Relaxed structures: amorphous Hf50Zr26Nb24 oxide

A learned potential made each cell by melting and quenching, and DFT then relaxed it at 0 K.

A cell of the glass, with its volume free (Hf16Nb8O68Zr8), relaxed in r2SCAN+rVV10:
100
Lattice="10.711 0 0 0 10.711 0 0 0 10.711" pbc="T T T"
Zr 3.097 9.778 0.037
Zr 10.077 2.174 0.123
O 1.143 3.686 0.17
Hf 7.925 6.606 0.189
Hf 2.687 2.243 0.455
O 2.268 5.754 0.564
O 10.225 6.297 0.552
Zr 6.608 1.326 0.768
O 8.982 8.304 0.8
O 1.748 8.38 0.854
O 8.711 1.158 1.326
O 0.904 1.616 1.327
O 9.693 3.735 1.316
Hf 5.697 4.285 1.353
O 4.191 8.708 1.44
Nb 0.51 5.09 1.552
O 2.947 0.349 1.708
Nb 9.143 9.993 1.692
O 3.963 3.095 1.769
O 7.19 3.016 1.883
O 7.299 5.768 1.944
Hf 2.988 7.087 1.994
O 4.616 5.92 2.226
O 5.609 0.753 2.4
O 0.054 9.961 2.457
O 1.476 6.074 2.879
O 7.771 9.775 2.882
Hf 4.488 9.975 3.04
Zr 1.35 0.861 3.185
Hf 8.788 3.185 3.156
O 10.233 4.711 3.337
O 5.666 4.008 3.543
O 5.615 8.147 3.509
O 10.112 1.676 3.681
Zr 6.23 6.183 3.658
O 2.72 8.58 3.749
Hf 4.026 2.841 3.835
O 1.896 2.783 3.869
O 7.982 7.326 4.056
O 3.364 0.712 4.159
O 7.988 4.677 4.421
O 0.052 7.811 4.402
Zr 9.562 6.136 4.641
Nb 7.065 8.982 4.717
O 7.978 2.233 4.913
O 5.505 10.158 4.936
O 0.757 10.493 4.898
Nb 1.433 8.73 5.148
O 3.474 4.276 5.183
O 5.277 2.175 5.339
O 8.541 9.879 5.405
Hf 9.584 0.854 5.538
O 5.875 5.366 5.545
Nb 6.663 3.561 5.647
Hf 1.612 3.64 5.782
O 0.142 5.165 6.013
Zr 4.236 0.544 6.17
O 6.549 7.879 6.175
O 0.066 2.401 6.301
O 3.616 7.145 6.377
O 8.835 6.731 6.557
O 2.62 1.793 6.701
O 2.759 9.783 6.744
O 1.042 7.694 6.78
Hf 4.29 5.365 6.907
O 7.982 3.953 7.089
O 10.593 10.423 7.241
O 8.644 1.254 7.402
O 5.54 3.616 7.407
O 2.416 4.513 7.426
Hf 10.444 6.35 7.748
O 5.277 0.187 7.839
Nb 7.433 7.333 7.813
Hf 9.613 3.037 7.86
O 7.381 9.37 7.857
Zr 1.559 0.528 7.976
O 6.109 6.037 7.969
Hf 2.747 7.896 8.017
O 0.187 4.534 8.623
Hf 9.031 10.284 8.557
O 9.56 8.16 8.682
O 3.557 6.14 8.822
Hf 6.808 4.135 8.935
O 0.181 1.792 8.987
O 8.457 5.844 9.039
O 1.165 6.861 9.147
O 4.211 8.791 9.204
O 1.618 9.376 9.17
Nb 5.906 9.789 9.204
Nb 2.132 4.878 9.388
O 8.515 3.007 9.596
O 2.696 0.878 9.715
O 3.351 3.557 9.745
O 6.86 7.95 9.764
O 7.485 0.085 9.973
Hf 0.158 8.291 10.347
O 5.879 2.878 10.401
O 10.08 10.283 10.381
O 6.32 5.36 10.456
O 5.087 0.044 10.63

A cell of the glass, with its volume free (Hf16Nb8O68Zr8), relaxed in r2SCAN+rVV10:
100
Lattice="10.8193 0 0 0 10.8193 0 0 0 10.8193" pbc="T T T"
Hf 8.231 3.14 0.105
O 10.074 10.135 0.155
O 3.263 2.513 0.319
Hf 6.233 6.091 0.315
Zr 2.619 0.479 0.543
Hf 1.736 7.423 0.476
Hf 8.285 10.804 0.506
O 6.128 2.419 0.68
Nb 5.017 8.929 0.693
O 6.419 10.089 0.81
O 7.742 4.952 0.922
Hf 9.608 5.938 0.864
O 3.759 7.219 0.942
O 10.103 3.869 1.068
O 1.902 5.341 1.118
Hf 1.414 3.388 1.186
O 5.016 4.652 1.309
O 1.896 9.468 1.279
O 0.935 1.254 1.35
O 10.781 7.673 1.556
O 8.737 1.739 1.684
O 6.3 7.458 1.792
Hf 0.089 10.088 1.944
O 3.777 0.799 2.152
Hf 4.918 2.532 2.257
O 8.785 9.836 2.358
Hf 3.431 5.582 2.518
O 3.127 3.527 2.584
O 4.656 9.044 2.588
O 9.57 6.053 2.911
O 2.016 7.065 3.044
O 0.673 3.382 3.144
O 5.867 0.897 3.328
Nb 9.843 2.392 3.283
O 10.495 0.515 3.63
Nb 0.242 7.115 3.554
Nb 5.995 7.811 3.694
O 5.035 6.178 3.841
O 0.111 9.014 3.818
Hf 4.047 10.483 3.831
O 5.885 3.251 3.964
O 8.835 3.685 4.088
O 7.49 6.902 4.181
O 8.297 1.124 4.435
Zr 8.891 9.802 4.364
O 2.222 10.738 4.377
O 2.978 5.148 4.5
O 6.957 9.349 4.697
O 0.317 5.551 4.82
Nb 6.58 1.604 4.939
Zr 8.793 5.567 5.014
O 4.625 8.756 5.007
Hf 1.47 3.914 5.126
O 0.153 2.3 5.233
Zr 4.87 4.593 5.301
O 9.714 7.575 5.26
O 4.853 0.593 5.468
Hf 0.748 0.407 5.586
O 3.392 3.025 5.567
O 7.025 5.028 5.977
O 9.771 10.279 6.226
O 5.748 2.776 6.496
O 7.032 0.321 6.645
Zr 5.605 9.601 6.588
O 2.214 1.275 6.833
Zr 0.031 8.084 6.893
O 1.415 9.571 6.937
Nb 4.121 1.859 6.978
O 9.403 5.275 7.031
O 4.46 5.41 7.015
O 8.332 2.518 7.168
O 1.159 3.796 7.242
O 6.699 8.096 7.444
O 0.995 6.555 7.498
O 4.14 8.425 7.675
O 4.427 0.117 7.835
Hf 7.718 4.306 7.794
Zr 8.635 0.75 7.866
O 10.653 1.302 7.946
Zr 5.106 6.742 8.231
O 9.525 7.955 8.345
Nb 1.34 2.189 8.43
O 3.679 2.811 8.54
Hf 0.065 5.094 8.514
Hf 2.772 9.673 8.462
O 7.025 6.077 8.885
Nb 7.863 8.041 9.096
O 7.815 9.915 9.274
O 2.013 0.616 9.386
O 6.625 3.513 9.355
O 9.147 4.294 9.402
O 1.957 8.278 9.543
O 8.48 1.449 9.841
O 1.01 3.448 9.811
O 4.656 5.467 9.783
O 5.806 7.901 10.047
Hf 4.797 3.504 10.162
O 0.21 6.214 10.229
O 3.918 9.953 10.375
O 8.275 7.279 10.791

A cell of the glass, with its volume free (Hf16Nb8O70Zr9), relaxed in r2SCAN+rVV10:
103
Lattice="10.9634 0 0 0 10.9634 0 0 0 10.9634" pbc="T T T"
O 1.374 9.806 0.009
O 4.005 2.706 0.224
O 10.722 6.446 0.195
Hf 8.238 10.043 0.425
O 5.165 5.589 0.493
O 6.317 10.493 0.523
Zr 10.435 2.044 0.575
Nb 2.918 8.887 0.622
Hf 1.364 5.335 0.835
O 6.809 3.457 0.944
O 7.856 6.171 0.917
O 4.787 8.312 0.96
O 3.776 10.598 1.188
O 2.302 7.095 1.341
O 9.669 8.893 1.411
O 8.448 0.949 1.512
Zr 6.09 7.011 1.778
Hf 4.85 3.878 1.853
Zr 0.221 10.257 1.913
O 0.553 1.204 1.967
O 9.415 3.319 1.994
O 2.894 4.532 1.968
O 7.268 8.882 2.042
O 5.691 1.378 2.12
O 1.907 9.246 2.321
Zr 5.402 10.02 2.316
Nb 7.8 2.491 2.391
O 0.68 5.173 2.84
O 5.307 5.683 3.057
Hf 8.855 8.441 3.266
O 6.339 3.566 3.409
Zr 1.683 7.419 3.364
O 5.215 8.306 3.441
O 3.92 2.919 3.509
O 8.082 6.548 3.501
O 10.674 7.399 3.462
O 10.016 10.092 3.711
Zr 2.302 4.129 3.945
O 7.558 1.646 4.201
Hf 5.393 1.743 4.197
O 1.328 2.441 4.344
Hf 10.064 5.484 4.272
O 5.147 10.73 4.283
Hf 6.696 5.509 4.562
O 1.982 8.982 4.609
O 8.527 4.264 4.711
O 7.67 9.396 4.708
O 2.401 6.148 4.764
O 10.081 1.373 5.299
Hf 5.668 8.936 5.354
O 0.539 4.487 5.48
Hf 9.154 10.507 5.618
O 6.139 7.064 5.653
O 9.745 6.698 5.753
O 3.256 4.013 5.933
Nb 0.539 2.271 6.003
Hf 7.847 2.841 6.038
O 5.476 2.257 6.121
O 6.409 4.453 6.245
O 1.612 0.671 6.277
O 10.844 9.516 6.293
Nb 1.813 9.69 6.261
O 3.776 9.206 6.421
O 7.941 0.829 6.664
Hf 1.844 5.643 6.763
O 1.451 7.632 6.923
O 9.749 3.121 7.044
Nb 4.719 3.808 7.147
O 8.61 9.061 7.102
Zr 10.308 7.691 7.371
O 6.053 9.523 7.375
O 3.616 5.605 7.767
O 1.265 3.324 7.918
O 7.436 2.972 8.014
O 0.124 5.76 8.058
O 10.246 0.517 8.206
O 2.053 9.945 8.3
O 3.936 2.648 8.373
Hf 4.183 9.228 8.414
O 8.568 7.037 8.524
Nb 7.385 8.614 8.501
Hf 8.312 1.166 8.6
Hf 10.429 3.98 8.718
O 5.629 4.649 8.933
O 5.598 7.711 8.981
O 10.556 8.838 9.181
O 7.833 10.331 9.336
Nb 0.469 10.48 9.294
O 4.338 10.823 9.459
Zr 2.437 2.921 9.717
O 8.793 4.921 9.726
Zr 4.339 6.135 9.667
O 9.231 2.525 9.847
O 3.193 7.992 9.826
O 6.671 1.705 9.936
Hf 7.126 3.709 9.879
O 1.217 1.367 10.062
O 2.648 4.995 10.208
Nb 8.992 6.665 10.542
O 7.806 8.248 10.461
O 0.504 3.737 10.699
O 10.105 0.026 10.921
Hf 5.072 0.975 10.902

A cell of the glass, with its volume free (Hf16Nb8O68Zr8), relaxed in r2SCAN+rVV10:
100
Lattice="10.7866 0 0 0 10.7866 0 0 0 10.7866" pbc="T T T"
O 6.806 4.164 0.059
Hf 6.171 10.608 0.096
O 1.109 7.822 0.181
Nb 5.089 5.227 0.302
O 4.256 6.951 0.547
O 10.782 0.073 0.571
O 1.421 4.692 0.734
O 10.419 2.616 0.843
Hf 0.125 6.277 0.962
O 3.28 0.834 1.082
Hf 9.085 1.111 1.144
O 6.429 8.807 1.07
O 8.896 6.063 1.15
Zr 1.3 1.384 1.455
O 4.286 4.223 1.609
Hf 8.285 8.01 1.558
O 5.692 0.753 1.841
O 6.477 6.284 1.801
O 7.814 2.509 1.948
O 3.545 9.068 1.874
Hf 7.752 4.592 1.985
O 8.601 10.136 2.02
O 10.268 7.819 2.331
Hf 5.137 7.783 2.408
Zr 2.522 4.672 2.614
Nb 3.877 0.125 2.767
O 1.11 6.105 2.848
O 1.303 2.977 2.924
O 9.578 4.356 2.94
O 10.058 1.155 3.077
O 3.812 6.39 3.096
O 1.982 0.345 3.168
Zr 6.389 2.06 3.475
O 5.323 9.678 3.474
O 6.591 4.072 3.563
O 8.094 8.483 3.665
O 4.386 1.648 3.865
Nb 10.27 2.969 3.887
Nb 0.438 7.617 4.013
Nb 8.993 10.267 3.963
O 7.602 0.62 4.203
O 0.137 9.56 4.206
O 5.66 7.551 4.515
O 2.909 4.579 4.669
O 7.887 5.692 4.839
O 8.591 2.891 5.003
O 2.105 7.413 5.01
Hf 4.003 6.325 5.105
O 3.481 10.384 5.055
O 9.99 7.14 5.207
Hf 1.37 0.121 5.312
O 0.22 3.681 5.433
Nb 5.096 9.404 5.38
O 5.989 2.666 5.524
Hf 7.845 7.541 5.528
O 10.382 1.068 5.724
O 2.246 1.942 5.708
Nb 7.237 4.192 5.742
O 8.619 9.588 5.837
O 5.608 5.368 6.023
Hf 4.239 1.631 6.087
O 5.827 0.123 6.189
Hf 1.99 4.028 6.451
O 4.077 8.16 6.541
O 6.466 8.626 6.733
O 1.471 9.553 6.704
O 0.852 5.787 6.938
Zr 9.734 2.555 7.035
O 8.855 4.413 6.991
O 3.235 5.764 6.993
O 3.781 3.273 7.233
Zr 1.933 7.668 7.217
O 8.414 7.183 7.406
Nb 7.877 10.293 7.508
O 7.868 1.402 7.576
O 3.652 0.576 7.708
O 6.555 3.782 7.868
Hf 4.862 4.895 7.901
Zr 9.933 6.092 7.922
O 0.71 3.198 7.951
O 0.257 7.827 8.406
Hf 5.199 8.322 8.411
O 9.484 10.232 8.392
O 5.677 6.518 8.937
O 3.218 7.788 8.865
O 6.778 9.657 8.957
O 9.254 2.862 9.206
Hf 7.188 2.619 9.37
Zr 3.366 0.875 9.569
O 4.138 4.438 9.743
O 5.427 1.52 9.795
O 10.418 5.435 9.811
Zr 10.724 9.344 9.784
O 1.967 10.092 9.854
Hf 0.351 3.513 9.986
O 4.525 9.734 9.989
O 1.871 2.147 10.273
O 7.828 0.873 10.419
Hf 2.945 8.52 10.744
O 9.195 8.478 10.665

A cell of the glass, with its volume free (Hf16Nb6O65Zr9), relaxed in r2SCAN+rVV10:
96
Lattice="10.5988 0 0 0 10.5988 0 0 0 10.5988" pbc="T T T"
O 3.184 5.884 0.1
O 1.019 2.691 0.225
O 5.901 7.422 0.222
O 1.019 10.244 0.231
Nb 5.699 0.618 0.273
O 3.932 0.074 0.526
O 8.655 7.367 0.628
Zr 4.372 4.157 1.05
O 7.805 4.965 1.214
O 9.366 10.405 1.279
O 3.364 8.082 1.372
O 0.499 7.973 1.478
O 0.096 5.459 1.645
Hf 1.978 6.511 1.592
O 6.954 1.311 1.671
O 9.431 2.596 1.676
O 6.076 9.6 1.698
Nb 5.096 7.905 1.908
Zr 0.556 3.518 2.029
O 2.51 4.511 2.22
O 4.882 5.933 2.203
Hf 0.449 9.802 2.345
O 3.87 2.199 2.437
Hf 9.075 6.59 2.513
O 5.846 3.714 2.632
O 1.037 1.298 2.708
Hf 7.788 10.182 2.655
Hf 7.757 2.888 2.77
O 7.082 7.164 2.898
O 2.648 9.837 2.969
O 9.201 8.791 3.239
Nb 2.764 1.061 3.478
O 8.305 4.802 3.638
O 2.262 6.741 3.629
O 8.318 1.176 3.849
Zr 6.261 5.569 3.809
O 4.701 8.019 3.883
O 0.489 3.961 3.98
Hf 4.788 2.859 4.336
O 10.015 6.588 4.31
O 0.74 9.277 4.261
Hf 2.388 4.799 4.431
O 6.817 9.822 4.381
O 4.639 0.744 4.49
O 2.743 2.808 4.602
Hf 2.626 8.509 4.612
O 6.789 2.914 4.728
O 4.417 4.827 4.7
O 2.214 0.484 5.396
Zr 9.997 8.331 5.442
Zr 6.851 1.008 5.476
Zr 9.987 4.786 5.491
Hf 5.898 8.479 5.51
O 6.464 6.523 5.614
O 1.366 5.201 6.067
O 3.959 8.924 6.102
O 1.413 7.933 6.161
O 7.947 8.436 6.33
O 4.981 2.063 6.442
O 10.144 2.864 6.512
O 8.229 4.719 6.464
O 9.929 10.151 6.577
Hf 3.894 0.294 6.69
Zr 0.63 1.035 6.75
O 6.034 10.124 6.829
O 9.904 6.636 6.867
O 7.95 1.274 7.131
Hf 7.826 6.537 7.302
O 2.663 2.715 7.559
Hf 1.29 6.586 7.676
O 2.129 10.5 7.805
Hf 8.284 3.186 7.885
O 3.264 6.031 7.928
Hf 7.952 9.896 7.984
O 6.39 3.483 8.062
O 6.053 6.83 8.276
Hf 4.663 2.723 8.499
O 4.314 0.747 8.706
O 0.492 1.705 8.697
O 0.715 4.88 8.735
O 8.499 8.061 8.771
Nb 1.597 3.292 9.003
O 8.248 5.297 8.975
O 0.947 7.907 9.19
O 3.811 8.385 9.248
Nb 4.422 6.635 9.25
O 9.433 10.379 9.275
O 6.743 10.413 9.58
O 8.69 2.514 9.673
Zr 2.699 9.974 9.68
O 3.286 3.491 9.901
O 5.545 5.069 10.18
Zr 9.976 8.623 10.174
Nb 7.343 6.033 10.438
Hf 9.985 1.363 10.511
O 5.41 2.453 10.516

A cell of the glass, with its volume free (Hf16Nb8O68Zr8), relaxed in r2SCAN+rVV10:
100
Lattice="10.909 0 0 0 10.909 0 0 0 10.909" pbc="T T T"
O 5.335 8.485 0.131
O 7.661 7.122 0.171
O 1.413 0.588 0.498
Nb 6.835 3.474 0.549
O 2.343 4.862 0.515
Hf 4.749 1.224 0.859
O 10.824 2.945 0.952
O 9.956 9.394 1.052
O 7.945 4.914 1.185
O 0.265 6.368 1.226
O 3.682 10.049 1.255
Hf 8.19 10.603 1.282
O 8.178 1.977 1.365
Zr 1.889 3.1 1.395
O 6.142 0.063 1.744
O 5.604 2.918 1.758
Hf 5.392 9.081 2.074
O 3.269 1.715 2.167
Hf 7.471 6.637 2.206
O 5.434 6.927 2.199
O 7.421 8.775 2.182
Hf 2.126 0.063 2.347
Nb 9.797 2.177 2.347
Hf 10.667 7.992 2.387
O 1.397 9.121 2.743
O 0.486 1.078 3.019
O 9.048 0.367 3.07
O 1.714 3.899 3.148
O 9.245 6.6 3.07
O 3.029 6.718 3.314
O 9.568 3.458 3.578
O 4.527 8.578 3.904
Nb 4.865 6.603 4.046
O 6.712 6.009 4.118
O 0.759 7.061 4.126
O 9.872 8.797 4.097
O 2.977 10.613 4.141
Hf 2.438 8.516 4.434
Zr 1.949 5.304 4.474
Hf 10.396 10.742 4.591
O 4.1 4.966 4.784
O 6.08 10.87 4.837
Hf 9.793 6.765 5.054
O 0.071 5.02 5.438
O 4 2.245 5.47
Zr 4.3 0.235 5.612
O 10.623 1.556 5.599
O 7.905 2.315 5.596
Hf 9.628 3.247 5.635
O 0.975 9.64 5.637
O 8.613 5.154 5.792
O 2.634 6.997 5.9
O 5.364 7.177 5.975
O 9.079 10.34 6.121
Hf 7.392 0.569 6.197
O 8.243 7.682 6.164
O 3.473 9.292 6.311
O 2.21 4.431 6.446
Nb 4.07 3.749 6.477
Zr 6.955 5.869 6.489
O 5.895 4.183 6.656
O 10.582 7.21 6.986
O 2.642 0.596 7.217
O 5.601 0.711 7.264
Nb 3.922 7.372 7.292
Nb 9.172 8.776 7.445
Nb 1.782 9.807 7.392
Zr 0.502 5.291 7.529
O 10.163 3.679 7.688
O 7.34 9.602 7.89
O 4.231 5.696 8.003
O 8.124 1.307 8.219
O 10.835 9.796 8.191
O 3.674 3.089 8.285
O 2.355 8.138 8.271
O 7.261 6.285 8.516
O 4.925 8.461 8.6
O 1.866 5.191 9
Hf 6.433 0.433 9.055
O 0.684 1.706 9.108
Hf 2.654 1.433 9.155
Hf 9.618 2.202 9.195
O 8.937 8.118 9.157
O 2.134 10.327 9.33
O 10.555 5.975 9.522
Hf 6.81 8.255 9.573
Hf 3.74 4.655 9.819
O 4.443 0.276 9.872
O 8.493 3.69 9.943
Zr 8.604 5.735 9.974
Zr 3.48 8.845 10.22
O 6.302 1.907 10.392
O 3.313 6.801 10.39
O 7.264 10.057 10.404
Zr 0.204 10.273 10.366
O 5.665 4.605 10.454
O 9.51 0.603 10.561
Nb 1.314 6.413 10.616
O 3.347 2.672 10.698
O 1.352 8.379 10.769
